Relaxed structures: I41/amd TiO2(112) on Pnma MoO3(100)

1 cell of TiO2(112) on 2 of MoO3(100), with [11-1] along [011]; the film is strained by +2.2% and −3.7% in the plane and +0.8% along its normal. The learned potential PET-MAD placed the film on the substrate, for up to three pairs of terminations. DFT then relaxed up to 6 Å on each side of the interface, with the rest of the substrate held and the rest of the film rigid, and the same atoms of each slab alone.

The strained slab of I41/amd TiO2(112) alone (32 O and 16 Ti atoms), relaxed in r2SCAN+rVV10:
48
Lattice="3.6869 3.9015 0 -3.6869 3.9015 0 0 0 32" pbc="T T F"
O -2.449 4.927 6.856
O 0.199 6.049 6.857
Ti -3.454 3.765 7.798
Ti -0.887 5.041 7.888
O -2.066 3.511 8.862
O -1.146 6.477 8.9
O -0.683 1.138 9.056
O 0.315 4.034 9.107
Ti -0.821 2.788 10.086
Ti 1.94 3.877 10.195
O 0.751 2.547 11.095
O 1.704 5.489 11.155
O -1.514 4.037 11.47
O -0.585 7.006 11.53
Ti -1.792 5.715 12.441
Ti -2.611 2.826 12.514
O -0.162 5.452 13.426
O -2.883 4.489 13.495
O 1.213 3.036 13.808
O -1.508 2.07 13.873
Ti 0.938 4.702 14.793
Ti 0.118 1.813 14.865
O -0.153 3.476 15.846
O 2.568 4.439 15.777
O -2.465 4.958 16.224
O 0.255 5.925 16.159
Ti -0.019 7.591 17.144
Ti -0.839 4.701 17.216
O -2.076 3.426 18.128
O -1.111 6.364 18.197
O -0.702 1.011 18.51
O 0.265 3.945 18.576
Ti -0.976 2.677 19.495
Ti 1.891 3.688 19.567
O 0.69 2.398 20.467
O 1.619 5.37 20.535
O -1.598 3.915 20.848
O -0.646 6.861 20.907
Ti -1.826 5.526 21.806
Ti 0.919 6.632 21.917
O -2.912 4.372 22.935
O -0.214 5.363 22.886
O 1.245 2.921 23.099
O -1.537 2.006 23.16
Ti 1.002 4.365 24.102
Ti -0.131 1.75 24.201
O 2.567 4.475 25.144
O -0.086 3.369 25.15
